Relaxed structures: amorphous Ge5Se74Te21

A learned potential made each cell by melting and quenching, and DFT then relaxed it at 0 K.

A cell of the glass, with its volume free (Ge5Se74Te21), relaxed in r2SCAN+rVV10:
100
Lattice="14.7554 0 0 0 14.7554 0 0 0 14.7554" pbc="T T T"
Se 11.631 6.794 0.197
Se 7.503 10.695 0.44
Te 11.17 12.697 0.439
Te 8.431 14.512 0.605
Se 0.033 6.988 0.776
Te 1.227 0.958 0.995
Se 3.324 2.517 0.969
Se 8.104 3.78 1.017
Te 2.493 6.631 1.425
Se 10.772 8.455 1.599
Se 11.634 4.982 1.732
Se 8.578 7.513 1.718
Se 13.76 13.436 1.701
Te 5.819 4.493 1.915
Ge 9.349 5.295 2.359
Se 2.252 13.616 2.352
Se 5.416 8.588 2.479
Te 14.135 8.713 2.555
Te 2.359 4.218 2.667
Se 8.341 1.235 2.812
Te 4.62 14.16 2.912
Se 4.832 10.802 3.048
Se 11.654 1.874 3.225
Se 2.473 10.741 3.165
Se 13.715 2.978 3.299
Se 9.028 10.805 3.647
Se 5.819 2.979 4.078
Se 10.02 12.926 4.076
Se 0.489 1.429 4.267
Se 8.147 14.284 4.49
Te 12.991 7.236 4.572
Te 6.697 7.775 4.556
Se 8.921 5.145 4.717
Se 3.569 0.127 5.202
Se 10.239 9.563 5.243
Te 1.535 9.62 5.275
Se 10.914 2.164 5.457
Se 4.488 4.142 5.611
Se 10.975 4.476 5.607
Se 0.078 5.91 5.722
Se 14.027 12.554 5.875
Se 4.81 7.881 6.215
Se 12.836 14.576 6.379
Se 5.328 0.632 6.619
Te 1.111 2.293 6.561
Te 5.702 12.808 6.915
Se 2.309 11.345 7.032
Te 12.77 10.822 7.201
Se 5.933 5 7.278
Se 9.187 9.629 7.337
Se 1.11 7.174 7.43
Se 8.672 7.244 7.634
Se 8.169 2.061 7.71
Se 5.621 9.619 7.668
Se 13.944 1.07 7.937
Se 9.432 12.682 7.985
Se 10.179 2.714 8.771
Se 6.453 3.271 8.765
Te 3.404 9.972 8.839
Se 7.163 12.686 8.899
Se 2.687 14.234 9.098
Se 2.366 3.484 9.316
Te 14.099 7.308 9.407
Se 14.07 10.671 9.404
Se 13.553 4.847 9.599
Ge 7.88 7.454 9.868
Se 10.876 0.911 10.055
Se 5.495 7.228 10.061
Se 10.431 12.4 10.067
Se 14.139 12.876 10.235
Te 3.582 1.486 10.523
Se 10.521 10.039 10.494
Se 1.751 12.848 10.75
Ge 0.612 3.941 10.838
Se 8.205 9.591 10.868
Se 8.665 5.598 11.176
Se 14.395 1.885 11.515
Se 4.638 12.515 11.631
Se 12.108 7.345 11.671
Ge 5.077 5.866 11.975
Se 2.812 6.685 11.984
Te 6.199 0.153 12.116
Se 7.229 2.689 12.174
Se 9.952 1.164 12.252
Se 4.987 3.511 12.352
Se 0.495 9.659 12.55
Te 12.65 9.516 12.674
Se 1.413 5.013 12.847
Te 11.049 3.317 12.995
Se 12.585 12.906 12.982
Se 8.547 6.595 13.266
Te 8.863 12.064 13.47
Se 1.493 14.401 13.523
Se 13.407 2.543 13.554
Se 4.17 11.657 13.726
Se 6.219 6.63 13.943
Se 5.705 9.899 13.901
Ge 14.563 12.885 14.353
Se 5.878 0.089 14.641
Se 0.682 10.651 14.647

A cell of the glass, with its volume free (Ge5Se74Te21), relaxed in r2SCAN+rVV10:
100
Lattice="14.7334 0 0 0 14.7334 0 0 0 14.7334" pbc="T T T"
Ge 7.363 3.398 0.03
Se 11.434 11.934 0.197
Te 2.599 2.987 0.763
Se 8.037 14.028 0.85
Se 13.783 7.264 0.899
Te 10.849 7.802 0.984
Ge 9.178 11.938 0.999
Se 1.302 13.763 1.028
Se 8.2 7.606 1.055
Se 9.379 2.839 1.227
Te 13.291 2.737 1.504
Se 5.88 4.572 1.483
Se 5.651 9.545 1.746
Se 5.126 11.921 1.817
Se 4.326 0.541 2.136
Se 1.761 6.454 2.387
Te 7.979 5.593 2.593
Se 2.119 8.807 2.589
Se 11.131 5.983 2.835
Se 6.334 1.418 3.06
Se 9.205 11.222 3.264
Se 7.807 14.33 3.318
Se 13.835 4.376 3.367
Se 4.29 8.838 3.483
Se 11.545 10.815 3.508
Se 2.611 0.59 3.753
Se 13.303 0.572 3.986
Te 4.882 12.327 4.294
Se 2.909 3.641 4.374
Se 2.855 5.991 4.497
Te 2.132 12.372 4.536
Te 13.796 8.391 4.643
Se 11.463 7.117 4.859
Se 10.904 3.256 4.979
Ge 0.582 3.39 4.978
Se 8.576 2.989 5.149
Se 11.336 0.877 5.183
Se 6.963 7.379 5.266
Se 1.628 9.952 5.533
Te 12.3 12.246 5.514
Se 0.2 1.104 5.622
Se 6.081 5.306 5.859
Te 8.213 14.334 6.344
Se 14.482 5.004 6.544
Se 4.111 14.272 6.89
Se 7.888 4.378 7.015
Se 7.559 11.936 6.955
Se 13.247 8.784 7.07
Se 11.492 10.457 7.128
Se 6.303 8.672 7.19
Te 6.069 1.041 7.403
Se 3.062 6.66 7.692
Se 1.287 10.43 7.843
Se 2.206 2.603 7.908
Ge 1.511 4.924 8.152
Se 3.577 10.832 8.309
Se 12.838 2.391 8.434
Se 9.711 7.847 8.442
Te 11.125 5.759 8.612
Se 13.174 13.469 8.59
Se 0.664 14.204 8.697
Se 8.741 11.466 8.936
Se 3.942 13.016 8.969
Te 7.039 7.142 9.063
Se 12.001 0.555 9.592
Te 0.416 2.135 9.701
Se 4.272 6.765 9.72
Te 11.982 9.272 10.062
Se 0.54 4.884 10.257
Se 4.701 1.297 10.369
Se 8.626 1.389 10.564
Se 7.464 12.459 10.639
Se 14.369 10.295 10.998
Se 10.885 5.595 11.112
Se 4.361 9.569 11.117
Ge 6.597 2.189 11.519
Se 6.542 4.57 11.456
Se 3.062 2.451 11.61
Se 8.857 14.046 11.653
Se 2.348 12.605 11.9
Se 11.978 7.552 12.006
Se 0.614 8.694 12.315
Se 14 14.01 12.284
Se 4.408 11.695 12.371
Te 5.748 8.13 12.686
Se 11.029 11.315 12.682
Se 3.032 5.753 12.824
Se 11.963 2.334 12.966
Se 8.29 4.744 13.021
Te 9.554 9.266 13.094
Se 14.531 1.319 13.256
Te 2.556 0.856 13.673
Se 6.226 1.564 13.784
Te 0.537 12.338 13.934
Se 1.33 4.631 13.982
Te 12.53 4.517 14.19
Se 7.757 10.815 14.213
Se 14.208 9.17 14.417
Te 3.839 7.536 14.535
Te 10.206 0.851 14.615

A cell of the glass, with its volume free (Ge5Se74Te21), relaxed in r2SCAN+rVV10:
100
Lattice="14.82 0 0 0 14.82 0 0 0 14.82" pbc="T T T"
Se 10.43 1.34 0.093
Se 5.784 1.752 0.631
Se 7.892 8.832 0.566
Se 12.49 5.908 0.84
Se 6.146 12.645 0.88
Se 13.438 14.682 0.886
Te 2.567 9.476 1.225
Se 11.095 11.405 1.153
Se 4.266 7.536 1.445
Se 13.286 2.226 1.491
Se 3.072 4.154 1.721
Se 11.262 9.198 1.745
Se 7.422 2.825 1.953
Te 10.123 5.66 1.974
Se 13.694 9.084 2.143
Te 5.026 14.605 2.09
Se 6.601 4.962 2.461
Te 6.263 8.632 2.528
Se 13.843 5.375 2.627
Se 8.735 12.944 3.333
Se 1.453 0.389 3.421
Se 11.984 1.904 3.432
Se 2.734 5.691 3.47
Se 13.961 7.544 3.818
Te 3.433 1.963 4.029
Se 4.2 11.928 4.089
Te 11.922 13.415 4.309
Se 8.068 10.958 4.427
Te 5.438 4.576 4.751
Se 8.722 7.057 4.832
Se 13.412 2.657 5.136
Ge 0.162 0.846 5.345
Se 1.825 4.358 5.345
Se 11.715 11.033 5.314
Ge 6.175 12.009 5.444
Te 9.168 14.428 5.374
Se 10.631 5.851 5.517
Se 7.587 3.46 5.607
Se 2.221 8.909 5.675
Se 0.084 9.932 5.724
Se 13.956 13.608 5.908
Ge 3.381 10.927 6.088
Se 6.578 14.233 6.109
Se 3.679 0.936 6.379
Se 11.888 7.431 6.712
Te 0.498 5.954 6.834
Se 7.391 7.253 6.752
Se 1.541 1.715 7.129
Se 5.471 10.476 7.147
Se 2.151 12.598 7.264
Se 11.345 1.036 7.417
Te 10.295 11.124 7.407
Te 7.938 4.814 7.842
Se 14.351 9.646 8.009
Se 11.262 3.177 8.344
Se 7.431 2.196 8.467
Se 2.126 6.593 8.683
Se 11.484 6.804 8.926
Ge 1.154 11.175 8.872
Se 13.519 3.57 9.011
Se 11.638 12.584 8.984
Se 10.243 14.513 9.103
Se 5.735 5.044 9.337
Se 4.814 14.7 9.589
Se 9.43 7.723 9.667
Se 0.916 14.569 9.748
Se 5.158 7.218 9.836
Se 2.969 10.073 9.929
Te 1.606 4.57 10.233
Se 5.647 12.608 10.261
Se 0.08 12.521 10.543
Se 2.896 0.229 10.944
Te 7.719 1.729 10.936
Se 13.945 2.566 11.1
Se 9.082 12.481 11.076
Se 14.066 9.324 11.186
Te 9.993 3.245 11.519
Te 10.444 9.004 11.663
Te 3.87 3.54 11.795
Se 6.571 7.649 11.768
Te 13.862 6.515 11.923
Se 6.648 9.959 11.883
Se 12.07 14.763 11.978
Te 1.557 9.782 12.086
Se 6.97 12.994 12.173
Se 2.605 7.411 12.715
Se 13.184 4.019 12.819
Se 11.428 7.005 12.843
Ge 10.568 13.142 12.855
Se 4.361 5.342 13.333
Se 2.064 2.244 13.457
Se 4.685 10.147 13.46
Se 13.932 14.537 13.466
Se 11.842 11.285 13.679
Se 9.174 3.08 13.916
Se 4.51 12.383 13.96
Te 0.837 7.811 14.611
Se 9.242 14.136 14.602
Te 1.054 4.074 14.754
Te 8.501 6.425 14.753

A cell of the glass, with its volume free (Ge5Se74Te21), relaxed in r2SCAN+rVV10:
100
Lattice="14.679 0 0 0 14.679 0 0 0 14.679" pbc="T T T"
Se 12.325 6.117 0.028
Te 1.791 5.675 0.074
Se 10.136 9.99 0.094
Se 5.914 5.259 0.18
Se 3.696 13.604 0.221
Se 6.688 12.026 0.423
Se 0.205 2.808 0.462
Se 9.18 0.287 0.611
Ge 6.874 14.375 0.82
Ge 8.759 11.392 1.366
Se 13.945 10.792 1.536
Te 7.495 6.602 1.683
Te 2.276 2.959 1.933
Te 12.313 3.102 1.957
Se 1.364 7.647 1.956
Se 13.571 14.491 2.027
Se 0.458 12.758 2.182
Se 9.839 13.379 2.209
Te 12.72 7.214 2.288
Se 4.847 8.985 2.338
Ge 3.986 14.071 2.557
Se 2.932 10.344 2.738
Se 6.14 0.288 3.006
Se 2.309 0.81 3.427
Se 8.222 3.06 3.412
Se 8.1 10.367 3.414
Te 10.351 7.208 3.776
Se 10.454 3.639 3.933
Se 13.588 3.97 3.906
Te 7.029 5.215 4.046
Se 1.45 6.51 3.989
Se 3.801 12.158 4
Se 12.846 0.242 4.247
Se 3.728 5.746 4.155
Se 10.232 9.781 4.179
Se 14.34 1.873 5.038
Se 14.121 11.92 5.054
Se 13.175 8.419 5.313
Se 0.416 9.84 5.603
Te 4.457 9.061 5.727
Se 7.403 13.243 5.769
Se 4.362 6.526 6.298
Te 2.818 3.323 6.36
Se 6.703 9.827 6.375
Se 10.857 13.344 6.596
Te 6.519 3.107 6.669
Te 1.502 14.236 6.795
Se 5.735 14.43 6.87
Se 8.722 1.972 7.206
Te 12.557 11.616 7.167
Te 0.756 4.885 7.27
Se 12.866 7.136 7.26
Te 12.548 1.322 7.617
Se 10.225 3.741 7.632
Se 8.724 12.48 7.616
Se 9.436 8.5 7.72
Se 2.939 1.322 7.986
Te 4.38 12.438 8.025
Se 8.086 6.629 8.232
Se 6.378 11.005 8.523
Se 14.312 14.316 8.497
Te 1.848 6.979 8.727
Se 11.51 8.316 8.808
Se 6.338 3.823 9.194
Se 11.054 0.521 9.597
Se 4.229 4.843 9.604
Se 6.505 7.59 9.667
Se 9.805 4.215 9.934
Se 12.926 5.477 10.104
Se 12.466 12.087 10.152
Se 13.564 3.206 10.486
Se 3.85 9.765 10.581
Ge 11.294 2.552 10.811
Se 13.932 10.343 10.799
Te 10.121 11.311 10.833
Se 7.563 1.253 10.874
Se 2.828 3.462 10.898
Te 0.236 6.764 11
Se 7.364 10.34 11.668
Se 6.9 6.622 11.753
Se 1.699 13.088 11.913
Se 7.586 13.817 11.854
Se 2.284 8.848 12.038
Se 5.188 11.131 11.967
Se 10.074 7.343 12.169
Se 9.758 13.226 12.51
Se 13.39 0.306 12.595
Se 7.033 2.67 12.686
Ge 0.017 11.64 12.69
Se 3.406 3.857 13.135
Se 9.018 3.967 13.089
Se 12.13 7.889 13.128
Se 10.782 2.434 13.15
Te 1.081 0.464 13.52
Te 8.155 8.535 13.495
Te 4.13 6.811 13.595
Se 12.88 12.916 13.655
Se 5.173 0.636 14.118
Se 0.657 10.108 14.428
Se 4.939 9.152 14.67

A cell of the glass, with its volume free (Ge5Se74Te21), relaxed in r2SCAN+rVV10:
100
Lattice="14.6825 0 0 0 14.6825 0 0 0 14.6825" pbc="T T T"
Se 11.976 3.722 0.146
Se 9.916 13.132 0.067
Se 3.759 1.773 0.549
Se 7.378 5.663 0.59
Te 1.837 0.021 0.942
Te 8.404 2.066 0.901
Se 7.888 9.81 1.077
Te 13.819 12.756 1.064
Se 14.246 8.988 1.203
Se 13.918 2.984 1.284
Te 14.584 6.453 1.5
Se 10.205 3.819 1.723
Se 3.449 5.691 1.731
Te 3.224 10.018 1.837
Ge 9.805 8.696 1.928
Se 6.017 12.082 1.981
Se 10.913 10.659 2.667
Se 0.781 10.143 2.84
Se 4.535 4.019 2.916
Se 12.532 6.088 2.947
Te 10.876 0.428 3.133
Se 4.614 13.613 3.086
Se 5.964 0.863 3.259
Se 6.417 5.402 3.602
Se 9.255 7.054 3.62
Se 12.637 9.886 4.047
Se 12.743 13.815 3.96
Se 8.984 13.498 4.123
Se 2.132 1.092 4.236
Se 2.114 6.805 4.156
Se 7.932 3.817 4.315
Se 7.136 9.634 4.593
Se 10.628 2.388 4.949
Se 7.455 0.287 5.008
Se 13.845 3.01 5.07
Ge 13.311 5.344 5.074
Se 0.978 13.968 5.131
Se 3.912 7.811 5.244
Se 9.107 8.478 5.447
Te 1.682 3.33 5.504
Se 6.828 11.459 5.923
Se 0.528 6.48 6.014
Se 12.157 11.097 6.042
Se 2.652 12.472 6.047
Te 5.802 6.217 6.149
Se 11.327 5.733 6.33
Se 11.374 1.433 6.94
Se 0.801 9.541 6.886
Se 4.34 3.987 7.264
Se 5.114 10.582 7.397
Te 12.99 9.236 7.54
Te 4.802 0.16 7.604
Te 6.546 2.646 7.843
Se 1.49 11.615 7.866
Te 2.411 2.202 8.274
Se 8.153 4.947 8.324
Se 9.488 1.329 8.401
Se 2.933 8.062 8.405
Se 8.608 13.832 8.502
Te 11.92 4.71 8.587
Se 9.992 9.402 8.832
Se 1.116 4.44 8.939
Se 5.148 7.402 8.97
Se 13.878 0.751 9.367
Se 5.642 11.52 9.468
Te 11.521 11.333 9.591
Se 4.272 13.484 9.681
Se 12.356 6.775 10.024
Se 4.77 5.505 10.331
Se 14.29 13.373 10.379
Se 10.248 7.758 10.504
Se 12.297 1.967 10.603
Se 6.974 2.19 10.609
Ge 8.057 4.32 10.572
Se 0.29 10.037 10.679
Te 9.548 12.91 10.743
Te 2.391 8.855 10.868
Se 2.668 1.78 10.978
Ge 1.125 3.564 11.107
Se 6.606 5.921 11.709
Se 0.818 6.991 11.927
Se 13.607 3.37 12.031
Se 9.947 4.118 11.966
Se 7.468 9.449 12.034
Te 1.257 13.747 12.404
Te 6.869 11.945 12.732
Te 8.804 1.792 12.832
Se 1.827 5.085 12.829
Se 4.933 1.251 13.276
Se 10.647 11.394 13.295
Se 4.559 7.95 13.634
Se 0.144 11.743 13.569
Ge 9.097 9.566 13.741
Se 6.837 0.01 13.944
Se 0.172 1.435 14.225
Te 5.173 5.435 14.361
Te 12.104 14.488 14.424
Se 10.519 7.764 14.516
Se 2.472 8.454 14.561
Se 4.955 11.623 14.565

A cell of the glass, with its volume free (Ge5Se74Te21), relaxed in r2SCAN+rVV10:
100
Lattice="14.7456 0 0 0 14.7456 0 0 0 14.7456" pbc="T T T"
Te 0.335 3.499 0.048
Se 9.678 9.867 0.637
Te 3.904 2.792 0.809
Ge 5.219 0.523 0.864
Se 8.718 0.865 0.867
Se 2.274 5.912 0.959
Se 2.676 10.098 1.122
Se 6.014 4.111 1.397
Se 5.937 9.497 1.425
Se 10.635 6.524 1.681
Se 11.094 13.376 1.87
Te 0.474 14.346 1.938
Se 12.347 4.885 1.992
Se 8.04 8.886 2.191
Se 5.575 11.613 2.525
Te 12.891 11.675 2.505
Se 8.138 14.339 2.73
Se 0.22 3.433 2.784
Se 1.872 8.712 2.818
Se 5.971 0.452 3.127
Se 9.042 3.651 3.329
Se 11.342 8.039 3.314
Se 11.759 0.358 3.418
Se 1.24 1.417 3.535
Ge 11.194 4.279 4.041
Se 5.505 6.991 4.034
Se 0.596 10.269 4.17
Te 8.701 11.354 4.345
Te 2.028 12.258 4.587
Se 6.123 11.179 4.72
Se 3.951 5.506 5
Se 11.941 11.539 4.985
Se 7.532 6.665 5.141
Se 8.506 2.411 5.343
Ge 11.147 13.787 5.326
Te 11.293 6.526 5.431
Se 12.223 2.725 5.474
Se 6.377 3.424 5.592
Te 14.281 4.728 5.672
Se 8.822 13.47 5.844
Se 0.721 7.181 5.995
Se 9.359 9.65 6.198
Se 1.649 3.285 6.454
Se 7.525 8.366 6.813
Te 3.074 6.992 6.944
Se 3.132 11.518 6.871
Se 4.299 0.525 7.054
Se 0.646 14.498 7.278
Se 11.939 14.642 7.398
Se 13.063 9.191 7.686
Ge 2.784 13.649 7.907
Se 8.13 1.098 7.969
Te 6.187 3.793 8.142
Se 0.994 1.895 8.235
Se 13.6 5.242 8.191
Se 5.508 6.192 8.402
Ge 6.123 0.067 8.483
Se 10.99 8.685 8.641
Se 6.445 12.443 8.564
Te 11.521 12.445 8.621
Se 10.322 3.507 8.685
Se 13.761 11.148 8.819
Se 12.66 3.252 8.854
Se 8.421 12.816 9.837
Se 2.439 7.411 9.906
Te 2.759 10.578 9.963
Se 2.941 13.215 10.226
Se 1.21 4.287 10.399
Se 11.345 7.079 10.362
Se 6.137 1.14 10.642
Te 0.265 8.238 10.826
Se 9.832 4.129 10.881
Se 8.717 10.769 10.94
Se 13.278 13.995 10.918
Te 7.101 5.957 11.106
Se 0.463 0.599 11.334
Te 3.84 1.324 11.703
Te 3.417 4.034 11.679
Se 5.54 7.914 11.718
Te 14.277 2.923 11.915
Se 9.87 2.125 12.19
Se 10.438 8.104 12.258
Se 3.487 10.468 12.449
Se 14.351 6.349 12.587
Se 7.312 10.772 12.828
Te 12.287 9.725 13.119
Te 12.256 13.259 13.165
Se 8.219 5.856 13.462
Se 2.595 6.711 13.615
Te 1.405 9.46 13.599
Se 4.925 7.307 13.869
Se 7.052 0.134 14.115
Te 11.005 3.152 14.248
Se 7.441 3.789 14.281
Se 13.586 7.811 14.337
Se 14.093 11.99 14.333
Se 1.941 0.134 14.621
Se 13.129 1.729 14.61
Se 8.551 11.739 14.586
Se 3.844 13.51 14.737
